Relaxed structures from a DFT study of a free-standing (010) film of 6 cation layers cut from polar orthorhombic (Pca21) Hf0.5Zr0.5O2; polar axis c, Hf and Zr in alternate planes, with 1 HCl taken up on each face per 27 Å² cell

They can include metastable forms, forms that only their symmetry keeps from distorting, and reference structures, such as a clean host or a free molecule. Many lattices were held, and may come from another functional. Learned potentials proposed many of the starting structures, and made any amorphous part.

A film (2 Cl, 2 H, 6 Hf, 24 O and 6 Zr atoms), relaxed in r2SCAN+rVV10:
40
Lattice="5.0614 0 0 -0.0189 5.2481 0 0 0 30.2" pbc="T T F"
Cl 0.223 3.694 7.021
H 1.501 2.108 7.175
O 2.068 1.585 7.776
O 4.558 0.915 7.96
Hf 1.052 0.188 8.93
Zr 3.75 2.368 8.895
O 2.388 3.994 9.756
O 4.929 3.84 9.925
O 2.446 1.286 10.261
O 5.009 1.314 10.362
Hf 1.197 2.812 11.243
Zr 3.668 5.052 11.223
O 3.042 3.278 12.174
O 0.53 4.554 12.226
O 3.065 0.657 12.972
O 0.556 1.941 12.97
Hf 1.207 0.178 13.938
Zr 3.733 2.451 13.929
O 4.994 3.866 14.896
O 2.454 4.01 14.885
O 5.004 1.242 15.305
O 2.464 1.386 15.316
Hf 1.197 2.803 16.262
Zr 3.724 5.075 16.272
O 3.056 3.282 17.228
O 0.546 4.565 17.23
O 3.051 0.654 18.026
O 0.539 1.93 17.975
Hf 1.206 0.189 18.957
Zr 3.677 2.428 18.977
O 4.999 3.939 19.838
O 2.436 3.911 19.939
O 4.939 1.217 20.275
O 2.397 1.371 20.444
Hf 1.042 2.813 21.271
Zr 3.741 4.993 21.306
O 4.549 3.541 22.241
O 2.059 4.209 22.424
H 1.492 4.732 23.026
Cl 0.233 1.071 23.179

A film (2 Cl, 2 H, 6 Hf, 24 O and 6 Zr atoms), relaxed in r2SCAN+rVV10:
40
Lattice="5.0614 0 0 -0.0189 5.2481 0 0 0 30.4" pbc="T T F"
Cl 1.798 4.472 6.985
H 1.658 2.271 7.375
O 4.493 0.914 8.215
O 1.888 1.941 8.254
Hf 1.11 0.215 9.109
Zr 3.712 2.357 9.228
O 4.973 3.865 10.004
O 2.408 4.044 10.125
O 2.449 1.294 10.519
O 5.002 1.341 10.64
Hf 1.203 2.827 11.472
Zr 3.701 5.057 11.478
O 3.076 3.25 12.42
O 0.525 4.536 12.449
O 3.074 0.638 13.213
O 0.587 1.934 13.22
Hf 1.217 0.171 14.176
Zr 3.748 2.44 14.17
O 5.006 3.857 15.132
O 2.465 3.996 15.123
O 5.016 1.227 15.547
O 2.474 1.368 15.553
Hf 1.209 2.787 16.5
Zr 3.734 5.06 16.51
O 3.069 3.263 17.464
O 0.557 4.547 17.468
O 0.552 1.913 18.212
O 3.063 0.636 18.265
Hf 1.217 0.171 19.195
Zr 3.689 2.409 19.215
O 5.01 3.921 20.076
O 2.448 3.892 20.175
O 4.95 1.199 20.513
O 2.409 1.352 20.683
Hf 1.054 2.795 21.507
Zr 3.752 4.975 21.543
O 4.56 3.522 22.477
O 2.07 4.192 22.661
H 1.502 4.716 23.261
Cl 0.244 1.053 23.415

A film (2 Cl, 2 H, 6 Hf, 24 O and 6 Zr atoms), relaxed in r2SCAN+rVV10:
40
Lattice="5.0614 0 0 -0.0189 5.2481 0 0 0 30.7" pbc="T T F"
Cl 1.797 4.478 6.992
H 1.666 2.286 7.387
O 4.501 0.921 8.225
O 1.897 1.95 8.263
Hf 1.118 0.223 9.118
Zr 3.72 2.365 9.24
O 4.981 3.874 10.015
O 2.417 4.053 10.134
O 2.457 1.302 10.53
O 5.01 1.35 10.65
Hf 1.211 2.837 11.482
Zr 3.71 5.066 11.489
O 3.086 3.259 12.43
O 0.535 4.546 12.46
O 3.084 0.645 13.226
O 0.596 1.943 13.231
Hf 1.227 0.182 14.188
Zr 3.756 2.451 14.181
O 5.016 3.867 15.14
O 2.473 4.003 15.135
O 5.026 1.243 15.561
O 2.482 1.379 15.565
Hf 1.217 2.806 16.512
Zr 3.747 5.075 16.52
O 3.075 3.27 17.474
O 0.587 4.567 17.47
O 0.545 1.922 18.241
O 3.096 0.635 18.271
Hf 1.222 0.213 19.218
Zr 3.72 2.443 19.211
O 5.002 3.975 20.05
O 2.449 3.926 20.171
O 2.427 1.429 20.566
O 4.992 1.25 20.685
Zr 3.712 4.99 21.461
Hf 1.11 2.848 21.582
O 1.889 4.573 22.438
O 4.493 3.546 22.475
H 1.659 4.908 23.315
Cl 1.807 1.854 23.708

A film (2 Cl, 2 H, 6 Hf, 24 O and 6 Zr atoms), relaxed in r2SCAN+rVV10:
40
Lattice="5.0614 0 0 -0.0189 5.2481 0 0 0 30.2" pbc="T T F"
Cl 2.549 4.233 6.999
H 4.046 0.387 7.205
O 4.618 0.908 7.806
O 2.043 1.716 7.966
Hf 1.236 0.236 8.944
Zr 3.591 2.417 8.878
O 4.975 3.886 9.752
O 2.426 4.036 9.922
O 5.017 1.346 10.255
O 2.485 1.308 10.369
Hf 1.179 2.823 11.21
Zr 3.749 5.067 11.256
O 3.067 3.275 12.203
O 0.541 4.546 12.203
O 0.561 1.919 12.939
O 3.096 0.641 12.995
Hf 1.232 0.181 13.939
Zr 3.751 2.454 13.927
O 5.026 3.866 14.887
O 2.467 4.012 14.896
O 5.035 1.242 15.313
O 2.476 1.388 15.304
Hf 1.222 2.805 16.261
Zr 3.742 5.078 16.273
O 3.086 3.265 17.205
O 0.551 4.543 17.261
O 3.076 0.651 17.997
O 0.55 1.922 17.997
Zr 3.759 2.443 18.944
Hf 1.189 0.199 18.99
O 2.475 3.933 19.831
O 5.008 3.971 19.945
O 2.435 1.413 20.278
O 4.984 1.262 20.448
Hf 1.226 2.86 21.257
Zr 3.581 5.041 21.322
O 2.033 4.341 22.234
O 4.609 3.532 22.394
H 4.037 3.012 22.995
Cl 2.557 1.61 23.201

A film (2 Cl, 2 H, 6 Hf, 24 O and 6 Zr atoms), relaxed in r2SCAN+rVV10:
40
Lattice="5.0614 0 0 -0.0189 5.2481 0 0 0 30.5" pbc="T T F"
Cl 4.388 3.371 6.985
H 4.269 0.233 7.467
O 4.502 0.64 8.315
O 2.019 1.616 8.263
Zr 3.637 2.379 9.106
Hf 1.182 0.243 9.381
O 2.438 3.989 10.068
O 4.969 3.843 10.196
O 4.989 1.345 10.595
O 2.445 1.268 10.739
Hf 1.185 2.815 11.544
Zr 3.727 5.039 11.561
O 3.053 3.29 12.499
O 0.564 4.574 12.523
O 3.117 0.645 13.327
O 0.56 1.939 13.265
Zr 3.746 2.455 14.244
Hf 1.232 0.189 14.258
O 5.02 3.877 15.202
O 2.463 4.015 15.208
O 5.029 1.257 15.63
O 2.473 1.398 15.627
Hf 1.216 2.817 16.576
Zr 3.738 5.087 16.588
O 3.082 3.278 17.521
O 0.549 4.558 17.573
O 3.075 0.663 18.313
O 0.547 1.936 18.313
Hf 1.185 0.212 19.303
Zr 3.754 2.455 19.259
O 2.47 3.945 20.145
O 5.003 3.985 20.258
O 2.43 1.425 20.592
O 4.979 1.277 20.762
Hf 1.222 2.874 21.57
Zr 3.576 5.056 21.635
O 2.028 4.356 22.547
O 4.603 3.546 22.707
H 4.031 3.026 23.308
Cl 2.55 1.625 23.515
